Relaxed point defects in Ca2Mg6ZnN6 (P63/mmc)

Each is one defect in a periodic cell, named by the atoms that it adds and removes. Nearby atoms may have rearranged, and its site needn't be the most stable one. Unless it was free, the lattice is the bulk crystal's, which may come from another functional.

One interstitial He atom (Ca16HeMg48N48Zn8), relaxed in r2SCAN with the lattice free:
121
Lattice="3.5531 6.1542 0 3.5531 -6.1542 0 0 0 -36.4759" pbc="T T T"
Mg 3.553 -4.102 -35.643
Mg 1.778 -1.026 -35.643
Mg 5.329 -1.026 -35.643
Mg 3.553 2.051 -35.641
N 3.553 -2.051 -35.083
N 1.776 1.025 -35.083
N 5.33 1.025 -35.083
N 3.553 4.104 -35.083
Ca 0 0 -33.477
Ca 3.553 0.001 -33.47
Ca 1.778 3.077 -33.47
Ca 5.329 3.077 -33.47
N 3.553 -4.104 -31.85
N 1.776 -1.025 -31.85
N 5.33 -1.025 -31.85
N 3.553 2.051 -31.871
Mg 3.553 -2.051 -31.306
Mg 1.772 1.023 -31.315
Mg 5.334 1.023 -31.315
Mg 3.553 4.108 -31.315
Mg 3.553 2.051 -29.586
Mg 3.553 -4.105 -29.508
Mg 1.775 -1.025 -29.508
Mg 5.332 -1.025 -29.508
N 3.553 -2.051 -29.182
N 1.791 1.034 -29.185
N 5.315 1.034 -29.185
N 3.553 4.086 -29.185
Zn 3.553 -2.051 -27.365
He 0 0 -27.366
Zn 1.942 1.121 -27.366
Zn 5.164 1.121 -27.366
Zn 3.553 3.912 -27.366
N 3.553 -2.051 -25.549
N 1.792 1.034 -25.546
N 5.315 1.034 -25.546
N 3.553 4.085 -25.546
Mg 3.553 -4.105 -25.223
Mg 1.775 -1.025 -25.223
Mg 5.331 -1.025 -25.223
Mg 3.553 2.051 -25.145
Mg 3.553 -2.051 -23.425
Mg 1.772 1.023 -23.416
Mg 5.334 1.023 -23.416
Mg 3.553 4.108 -23.416
N 3.553 -4.104 -22.881
N 1.776 -1.025 -22.881
N 5.33 -1.025 -22.881
N 3.553 2.051 -22.861
Ca 0 0 -21.254
Ca 3.553 0.001 -21.261
Ca 1.778 3.076 -21.261
Ca 5.328 3.076 -21.261
N 3.553 -2.051 -19.647
N 1.776 1.025 -19.647
N 5.33 1.025 -19.647
N 3.553 4.104 -19.647
Mg 3.553 -4.102 -19.087
Mg 1.777 -1.026 -19.087
Mg 5.329 -1.026 -19.087
Mg 3.553 2.051 -19.089
Mg 3.553 -2.051 -17.398
Mg 1.776 1.026 -17.399
Mg 5.33 1.026 -17.399
Mg 3.553 4.103 -17.399
N 3.553 -4.103 -16.838
N 1.777 -1.026 -16.838
N 5.33 -1.026 -16.838
N 3.553 2.051 -16.839
Ca 1.776 -3.077 -15.227
Ca 0 0 -15.227
Ca 3.553 0 -15.227
Ca 1.777 3.077 -15.227
N 3.553 -2.051 -13.61
N 1.777 1.026 -13.61
N 5.33 1.026 -13.61
N 3.553 4.103 -13.61
Mg 3.553 -4.103 -13.069
Mg 1.777 -1.026 -13.069
Mg 5.33 -1.026 -13.069
Mg 3.553 2.051 -13.069
Mg 3.553 -2.051 -11.277
Mg 1.777 1.026 -11.277
Mg 5.33 1.026 -11.277
Mg 3.553 4.103 -11.277
N 3.553 -4.103 -10.944
N 1.777 -1.026 -10.944
N 5.33 -1.026 -10.944
N 3.553 2.051 -10.944
Zn 3.553 -4.103 -9.126
Zn 1.777 -1.026 -9.126
Zn 5.33 -1.026 -9.126
Zn 3.553 2.051 -9.126
N 3.553 -4.103 -7.308
N 1.777 -1.026 -7.308
N 5.33 -1.026 -7.308
N 3.553 2.051 -7.308
Mg 3.553 -2.051 -6.975
Mg 1.777 1.026 -6.975
Mg 5.33 1.026 -6.975
Mg 3.553 4.103 -6.975
Mg 3.553 -4.103 -5.183
Mg 1.777 -1.026 -5.183
Mg 5.33 -1.026 -5.183
Mg 3.553 2.051 -5.183
N 3.553 -2.051 -4.642
N 1.777 1.026 -4.642
N 5.33 1.026 -4.642
N 3.553 4.103 -4.642
Ca 1.776 -3.077 -3.026
Ca 0 0 -3.026
Ca 3.553 0 -3.026
Ca 1.777 3.077 -3.026
N 3.553 -4.103 -1.414
N 1.777 -1.026 -1.414
N 5.33 -1.026 -1.414
N 3.553 2.051 -1.414
Mg 3.553 -2.051 -0.856
Mg 1.776 1.026 -0.855
Mg 5.33 1.026 -0.855
Mg 3.553 4.103 -0.855
